Relaxed structures from a DFT study of the ligand transfer F* + AlCl(CH3)2 → Cl* + AlF(CH3)2, which hands Cl to a top Ga atom (originally bonded to 3 F and 2 O; already with 2 Cl in place of as many F) on fluorinated β-Ga2O3(010), with 11.6 F per nm²

They can include metastable forms and reference structures, such as a clean host or a free molecule. Learned potentials proposed many of the starting structures, and made any amorphous part.

A slab (Cl2F30Ga48O56), relaxed in r2SCAN+rVV10 with the first 48 atoms held:
136
Lattice="11.595 0 0 -2.9132 11.8541 0 0 0 27.5" pbc="T T F"
F 0.421 1.846 6.002
F 6.207 1.847 6.006
F 2.45 10.017 6.001
F 8.243 10.016 6
F 1.438 5.93 6.186
F 7.235 5.929 6.186
F 4.337 5.929 6.371
F 10.134 5.93 6.371
Ga 0.072 5.023 7.224
Ga 5.868 5.022 7.224
Ga 2.802 6.839 7.224
Ga 8.6 6.838 7.224
F 1.545 0.019 7.572
F 7.342 0.02 7.572
Ga 1.18 1.976 7.566
Ga 6.975 1.976 7.567
O 1.456 3.825 7.609
F 4.438 3.794 7.647
O 7.253 3.825 7.608
F 10.237 3.793 7.646
O 1.418 8.035 7.608
O 7.216 8.034 7.609
F -1.565 8.067 7.646
F 4.232 8.066 7.645
Ga 1.692 9.885 7.566
Ga 7.489 9.884 7.566
F 1.327 11.842 7.574
F 7.126 11.844 7.573
O 0.003 5.939 8.832
O 2.871 5.923 8.832
O 5.801 5.938 8.832
O 8.669 5.922 8.832
O 2.711 2.022 8.922
O 8.508 2.022 8.923
Ga 2.882 4.02 8.894
Ga 8.68 4.019 8.893
Ga -0.009 7.841 8.893
Ga 5.79 7.84 8.894
O 0.161 9.838 8.921
O 5.959 9.839 8.92
Ga 4.268 1.071 9.055
Ga 10.066 1.071 9.054
O 0.104 1.823 9.086
O 5.9 1.823 9.087
O 2.77 10.037 9.085
O 8.567 10.038 9.085
Ga -1.396 10.79 9.053
Ga 4.402 10.79 9.053
Ga 5.762 4.847 10.32
Ga -0.035 4.852 10.324
Ga 2.907 7.011 10.323
Ga 8.708 7.011 10.321
O 4.156 3.969 10.375
O 9.956 3.969 10.373
O -1.283 7.894 10.373
O 4.514 7.89 10.374
O 1.538 3.849 10.47
O 7.334 3.844 10.47
O 1.338 8.018 10.472
O 7.133 8.01 10.467
O 4.264 0.07 10.6
O 10.062 0.055 10.581
Ga 1.345 1.856 10.558
Ga 7.138 1.853 10.562
Ga 1.532 10.011 10.564
Ga 7.33 10 10.558
O -1.393 11.798 10.59
O 4.409 11.796 10.592
Ga 2.981 4.078 11.89
Ga 8.784 4.073 11.89
O 0.065 5.879 11.862
O 5.861 5.865 11.863
O 2.808 5.992 11.867
O 8.61 5.985 11.859
Ga -0.109 7.793 11.89
Ga 5.688 7.778 11.89
O 2.787 2.081 11.988
O 8.588 2.082 11.981
O 0.088 9.785 11.984
O 5.881 9.773 11.984
Ga 10.159 1.079 12.118
O 5.974 1.945 12.087
O 0.168 1.96 12.071
O 2.697 9.925 12.085
O 8.506 9.892 12.074
Ga -1.486 10.78 12.136
Ga 4.312 10.783 12.144
Ga 4.36 1.081 12.156
O 4.22 4.109 13.365
O 10.021 4.116 13.367
Ga 0.055 4.874 13.4
Ga 5.856 4.852 13.394
Ga 2.814 7.005 13.401
Ga 8.621 6.992 13.394
O 4.45 7.745 13.367
O -1.346 7.752 13.366
O 1.611 3.92 13.522
O 7.414 3.908 13.527
O 7.058 7.932 13.513
O 1.263 7.961 13.536
Ga 7.23 9.942 13.542
O 1.442 0.002 13.639
Ga 1.431 1.909 13.552
Ga 7.25 1.902 13.562
Ga 1.436 9.968 13.575
O 7.205 11.847 13.6
O 4.328 0.023 13.681
O 4.36 11.851 13.653
O 2.841 2.118 14.838
F 5.681 2.147 14.791
O 8.662 2.11 14.848
F -0.105 2.156 14.794
F 2.998 9.745 14.781
F 8.77 9.678 14.806
O -0.001 9.777 14.834
Ga 3.129 3.968 14.874
Ga 8.941 3.957 14.883
F 2.786 5.918 14.884
F 5.888 5.929 14.882
F 8.581 5.916 14.879
F 0.091 5.957 14.88
Ga -0.262 7.923 14.88
Ga 5.54 7.877 14.878
O 5.847 9.718 14.851
Ga 10.06 0.926 15.208
Ga -1.452 10.915 15.245
Ga 4.227 0.969 15.281
Ga 4.511 10.918 15.257
F 8.565 11.837 16.052
F 5.909 11.832 16.276
F 3.909 4.052 16.435
F 9.705 4.093 16.444
F -1.023 7.796 16.444
F 4.758 7.771 16.434
Cl 5.918 0.03 16.697
Cl 2.69 0.039 16.892

A slab (AlC2Cl3F30Ga48H6O56), relaxed in r2SCAN+rVV10 with the first 48 atoms held:
146
Lattice="11.595 0 0 -2.9132 11.8541 0 0 0 27.5" pbc="T T F"
F 0.421 1.846 6.002
F 6.207 1.847 6.006
F 2.45 10.017 6.001
F 8.243 10.016 6
F 1.438 5.93 6.186
F 7.235 5.929 6.186
F 4.337 5.929 6.371
F 10.134 5.93 6.371
Ga 0.072 5.023 7.224
Ga 5.868 5.022 7.224
Ga 2.802 6.839 7.224
Ga 8.6 6.838 7.224
F 1.545 0.019 7.572
F 7.342 0.02 7.572
Ga 1.18 1.976 7.566
Ga 6.975 1.976 7.567
O 1.456 3.825 7.609
F 4.438 3.794 7.647
O 7.253 3.825 7.608
F 10.237 3.793 7.646
O 1.418 8.035 7.608
O 7.216 8.034 7.609
F -1.565 8.067 7.646
F 4.232 8.066 7.645
Ga 1.692 9.885 7.566
Ga 7.489 9.884 7.566
F 1.327 11.842 7.574
F 7.126 11.844 7.573
O 0.003 5.939 8.832
O 2.871 5.923 8.832
O 5.801 5.938 8.832
O 8.669 5.922 8.832
O 2.711 2.022 8.922
O 8.508 2.022 8.923
Ga 2.882 4.02 8.894
Ga 8.68 4.019 8.893
Ga -0.009 7.841 8.893
Ga 5.79 7.84 8.894
O 0.161 9.838 8.921
O 5.959 9.839 8.92
Ga 4.268 1.071 9.055
Ga 10.066 1.071 9.054
O 0.104 1.823 9.086
O 5.9 1.823 9.087
O 2.77 10.037 9.085
O 8.567 10.038 9.085
Ga -1.396 10.79 9.053
Ga 4.402 10.79 9.053
Ga 5.758 4.848 10.326
Ga -0.034 4.85 10.324
Ga 2.907 7.013 10.319
Ga 8.71 7.012 10.319
O 4.151 3.971 10.389
O 9.954 3.97 10.375
O -1.285 7.899 10.37
O 4.516 7.888 10.375
O 7.332 3.846 10.47
O 1.539 3.85 10.466
O 1.338 8.019 10.47
O 7.133 8.008 10.468
O 4.268 0.069 10.598
O 10.056 0.055 10.579
Ga 1.347 1.86 10.555
Ga 7.136 1.856 10.562
Ga 1.532 10.011 10.563
Ga 7.329 10 10.557
O -1.39 11.8 10.587
O 4.406 11.797 10.592
Ga 2.976 4.081 11.916
Ga 8.776 4.077 11.889
O 0.055 5.884 11.86
O 5.848 5.853 11.879
O 2.807 5.999 11.863
O 8.605 5.988 11.858
Ga -0.112 7.797 11.888
Ga 5.693 7.772 11.889
O 2.79 2.076 11.987
O 8.587 2.084 11.983
O 0.089 9.79 11.983
O 5.883 9.773 11.982
Ga 10.158 1.078 12.115
O 0.168 1.951 12.064
O 5.971 1.955 12.088
O 2.7 9.921 12.083
O 8.507 9.898 12.071
Ga -1.486 10.784 12.132
Ga 4.314 10.781 12.141
Ga 4.362 1.081 12.152
O 4.168 4.132 13.444
O 10.011 4.12 13.37
Ga 5.821 4.831 13.411
Ga 0.046 4.875 13.396
Ga 2.818 7.025 13.383
Ga 8.621 6.993 13.392
O -1.355 7.772 13.358
O 4.456 7.761 13.364
Ga 1.436 1.909 13.542
O 1.597 3.917 13.464
O 7.402 3.91 13.534
O 7.062 7.939 13.509
O 1.261 7.97 13.529
Ga 7.23 9.943 13.538
O 1.449 0.003 13.638
Ga 7.257 1.905 13.558
Ga 1.436 9.967 13.571
O 7.201 11.846 13.599
O 4.363 11.852 13.649
O 4.337 0.019 13.676
O 2.861 2.12 14.831
F 5.7 2.14 14.792
F -0.107 2.151 14.774
F 3.002 9.745 14.785
F 8.767 9.686 14.809
O 0.002 9.782 14.84
O 8.665 2.114 14.851
Ga 2.99 3.986 14.948
Ga 8.935 3.962 14.885
F 5.92 5.944 14.877
F 8.592 5.923 14.881
F 0.073 5.986 14.857
F 2.818 5.967 14.881
Ga -0.272 7.933 14.874
Ga 5.548 7.88 14.872
O 5.851 9.719 14.857
Ga 10.064 0.929 15.203
Ga -1.452 10.919 15.243
Ga 4.239 0.969 15.268
Ga 4.515 10.921 15.252
F 8.57 11.846 16.057
F 1.49 4.123 16.199
F 5.911 11.836 16.275
F 4.788 7.744 16.443
F -1.062 7.805 16.43
F 9.671 4.105 16.464
Cl 5.919 0.03 16.697
Cl 2.697 0.04 16.891
Cl 4.239 4.116 16.872
H 2.479 7.085 17.235
Al 2.048 4.632 17.815
H 0.844 6.845 17.885
C 1.894 6.552 17.989
H 1.85 2.254 18.75
H 2.231 6.911 18.965
C 1.698 3.263 19.138
H 0.663 3.324 19.487
H 2.336 3.376 20.019

A slab (AlC2Cl3F30Ga48H6O56), relaxed in r2SCAN+rVV10 with the first 48 atoms held:
146
Lattice="11.595 0 0 -2.9132 11.8541 0 0 0 27.5" pbc="T T F"
F 0.421 1.846 6.002
F 6.207 1.847 6.006
F 2.45 10.017 6.001
F 8.243 10.016 6
F 1.438 5.93 6.186
F 7.235 5.929 6.186
F 4.337 5.929 6.371
F 10.134 5.93 6.371
Ga 0.072 5.023 7.224
Ga 5.868 5.022 7.224
Ga 2.802 6.839 7.224
Ga 8.6 6.838 7.224
F 1.545 0.019 7.572
F 7.342 0.02 7.572
Ga 1.18 1.976 7.566
Ga 6.975 1.976 7.567
O 1.456 3.825 7.609
F 4.438 3.794 7.647
O 7.253 3.825 7.608
F 10.237 3.793 7.646
O 1.418 8.035 7.608
O 7.216 8.034 7.609
F -1.565 8.067 7.646
F 4.232 8.066 7.645
Ga 1.692 9.885 7.566
Ga 7.489 9.884 7.566
F 1.327 11.842 7.574
F 7.126 11.844 7.573
O 0.003 5.939 8.832
O 2.871 5.923 8.832
O 5.801 5.938 8.832
O 8.669 5.922 8.832
O 2.711 2.022 8.922
O 8.508 2.022 8.923
Ga 2.882 4.02 8.894
Ga 8.68 4.019 8.893
Ga -0.009 7.841 8.893
Ga 5.79 7.84 8.894
O 0.161 9.838 8.921
O 5.959 9.839 8.92
Ga 4.268 1.071 9.055
Ga 10.066 1.071 9.054
O 0.104 1.823 9.086
O 5.9 1.823 9.087
O 2.77 10.037 9.085
O 8.567 10.038 9.085
Ga -1.396 10.79 9.053
Ga 4.402 10.79 9.053
Ga 5.761 4.834 10.308
Ga -0.042 4.856 10.329
Ga 2.902 7.029 10.3
Ga 8.715 7.009 10.325
O 4.156 3.954 10.372
O 9.951 3.968 10.378
O -1.278 7.895 10.379
O 4.51 7.901 10.362
O 1.532 3.848 10.467
O 7.331 3.835 10.469
O 1.341 8.033 10.474
O 7.134 8.012 10.462
O 4.255 0.072 10.596
O 10.06 0.053 10.576
Ga 7.145 1.835 10.564
Ga 1.34 1.856 10.558
Ga 1.538 10.018 10.572
Ga 7.33 10.003 10.558
O -1.399 11.802 10.589
O 4.41 11.775 10.616
O 5.851 5.858 11.848
O 2.808 5.991 11.826
Ga 2.967 4.079 11.877
Ga 8.77 4.067 11.895
O 0.071 5.889 11.861
O 8.615 5.988 11.862
Ga -0.109 7.81 11.913
Ga 5.695 7.774 11.854
O 2.78 2.088 12.001
O 8.584 2.065 11.989
O 0.078 9.805 11.982
O 5.874 9.772 12.006
Ga 4.353 1.082 12.15
Ga 10.155 1.072 12.114
O 5.986 1.907 12.085
O 0.16 1.957 12.069
O 8.499 9.896 12.074
O 2.688 9.952 12.115
Ga -1.497 10.792 12.141
Ga 4.311 10.803 12.213
Ga 2.795 7.027 13.33
O 4.441 7.752 13.332
O 4.189 4.146 13.363
O 10.021 4.123 13.366
Ga 5.857 4.805 13.355
Ga 0.041 4.903 13.406
Ga 8.664 6.99 13.404
O -1.31 7.741 13.4
O 1.587 3.929 13.518
O 7.425 3.901 13.49
O 7.079 7.915 13.475
O 1.262 7.984 13.498
Ga 7.213 9.943 13.545
O 1.418 0.01 13.649
Ga 1.409 1.914 13.558
Ga 7.24 1.859 13.587
Ga 1.4 9.994 13.579
O 7.169 11.841 13.598
O 4.289 0.051 13.686
O 4.353 11.799 13.782
F 5.637 2.272 14.66
F -0.128 2.161 14.786
F 5.926 5.92 14.843
F 2.743 5.953 14.82
Ga 5.597 7.828 14.766
F 8.727 9.694 14.787
O -0.028 9.781 14.83
O 8.644 2.128 14.857
O 2.8 2.153 14.878
Ga 3.079 4.001 14.857
Ga 8.939 3.964 14.876
F 8.549 5.9 14.877
F 0.073 5.956 14.913
O 5.853 9.637 14.915
F 2.938 9.798 14.873
Ga -0.239 7.928 14.978
Ga 10.028 0.933 15.198
Ga 4.203 1.034 15.266
Ga -1.489 10.907 15.253
Ga 4.487 10.829 15.46
H 1.819 8.045 15.842
F 8.491 11.839 16.05
F 8.789 0.019 16.289
F 4.566 7.375 16.255
F -1.407 7.836 16.294
F 9.703 4.107 16.442
F 3.751 4.222 16.462
Cl 5.764 0.422 16.709
C 1.637 7.85 16.903
Cl -0.347 11.844 16.918
H 1.127 6.899 17.062
H 1.056 8.665 17.334
Al 3.472 7.77 17.629
Cl 4.407 9.828 17.698
H 3.782 5.702 19.041
C 3.977 6.766 19.196
H 5.038 6.876 19.43
H 3.412 7.077 20.078

A slab (Cl3F29Ga48O56), relaxed in r2SCAN+rVV10 with the first 48 atoms held:
136
Lattice="11.595 0 0 -2.9132 11.8541 0 0 0 27.5" pbc="T T F"
F 0.421 1.846 6.002
F 6.207 1.847 6.006
F 2.45 10.017 6.001
F 8.243 10.016 6
F 1.438 5.93 6.186
F 7.235 5.929 6.186
F 4.337 5.929 6.371
F 10.134 5.93 6.371
Ga 0.072 5.023 7.224
Ga 5.868 5.022 7.224
Ga 2.802 6.839 7.224
Ga 8.6 6.838 7.224
F 1.545 0.019 7.572
F 7.342 0.02 7.572
Ga 1.18 1.976 7.566
Ga 6.975 1.976 7.567
O 1.456 3.825 7.609
F 4.438 3.794 7.647
O 7.253 3.825 7.608
F 10.237 3.793 7.646
O 1.418 8.035 7.608
O 7.216 8.034 7.609
F -1.565 8.067 7.646
F 4.232 8.066 7.645
Ga 1.692 9.885 7.566
Ga 7.489 9.884 7.566
F 1.327 11.842 7.574
F 7.126 11.844 7.573
O 0.003 5.939 8.832
O 2.871 5.923 8.832
O 5.801 5.938 8.832
O 8.669 5.922 8.832
O 2.711 2.022 8.922
O 8.508 2.022 8.923
Ga 2.882 4.02 8.894
Ga 8.68 4.019 8.893
Ga -0.009 7.841 8.893
Ga 5.79 7.84 8.894
O 0.161 9.838 8.921
O 5.959 9.839 8.92
Ga 4.268 1.071 9.055
Ga 10.066 1.071 9.054
O 0.104 1.823 9.086
O 5.9 1.823 9.087
O 2.77 10.037 9.085
O 8.567 10.038 9.085
Ga -1.396 10.79 9.053
Ga 4.402 10.79 9.053
Ga 5.762 4.846 10.32
Ga -0.034 4.852 10.325
Ga 2.907 7.011 10.323
Ga 8.708 7.011 10.321
O 4.155 3.97 10.379
O 9.956 3.969 10.373
O -1.283 7.894 10.373
O 4.514 7.889 10.374
O 7.334 3.845 10.47
O 1.538 3.851 10.471
O 1.338 8.018 10.472
O 7.133 8.009 10.467
O 4.264 0.07 10.6
O 10.061 0.055 10.58
Ga 1.347 1.858 10.556
Ga 7.137 1.854 10.562
Ga 1.532 10.011 10.563
Ga 7.329 9.999 10.557
O -1.393 11.799 10.589
O 4.409 11.796 10.592
Ga 2.981 4.079 11.899
Ga 8.784 4.074 11.89
O 0.064 5.879 11.864
O 5.858 5.863 11.864
O 2.808 5.992 11.866
O 8.609 5.986 11.859
Ga -0.108 7.794 11.891
Ga 5.689 7.777 11.889
O 2.788 2.083 11.983
O 8.588 2.083 11.98
O 0.088 9.785 11.983
O 5.881 9.772 11.983
Ga 10.159 1.078 12.117
O 5.972 1.947 12.086
O 0.167 1.963 12.068
O 2.697 9.922 12.084
O 8.505 9.89 12.072
Ga -1.487 10.778 12.133
Ga 4.312 10.781 12.142
Ga 4.359 1.08 12.158
O 4.211 4.118 13.389
O 10.022 4.116 13.368
Ga 5.853 4.849 13.395
Ga 0.056 4.874 13.402
Ga 2.814 7.011 13.396
Ga 8.621 6.993 13.393
O 4.451 7.747 13.366
O -1.348 7.755 13.364
Ga 1.429 1.907 13.544
O 1.61 3.92 13.533
O 7.413 3.908 13.528
O 7.058 7.933 13.511
O 1.26 7.963 13.533
Ga 7.23 9.942 13.541
O 1.439 -0.001 13.635
Ga 7.253 1.9 13.559
Ga 1.435 9.969 13.574
O 7.204 11.846 13.599
O 4.332 0.021 13.683
O 4.363 11.849 13.65
O 2.848 2.108 14.808
F 5.691 2.138 14.783
O 8.665 2.11 14.844
F -0.103 2.154 14.796
F 2.999 9.744 14.782
F 8.769 9.677 14.805
O -0.002 9.779 14.835
Ga 3.121 3.963 14.904
Ga 8.939 3.958 14.882
F 2.776 5.931 14.879
F 5.9 5.933 14.879
F 8.585 5.918 14.879
F 0.082 5.96 14.88
Ga -0.265 7.926 14.879
Ga 5.542 7.879 14.876
O 5.847 9.719 14.852
Ga 10.061 0.926 15.206
Ga -1.452 10.916 15.242
Ga 4.231 0.97 15.285
Ga 4.511 10.919 15.255
F 8.565 11.834 16.052
F 5.91 11.833 16.275
F -1.025 7.801 16.445
F 4.768 7.757 16.436
F 9.685 4.093 16.453
Cl 5.92 0.028 16.699
Cl 2.687 0.046 16.89
Cl 3.963 4.027 16.872
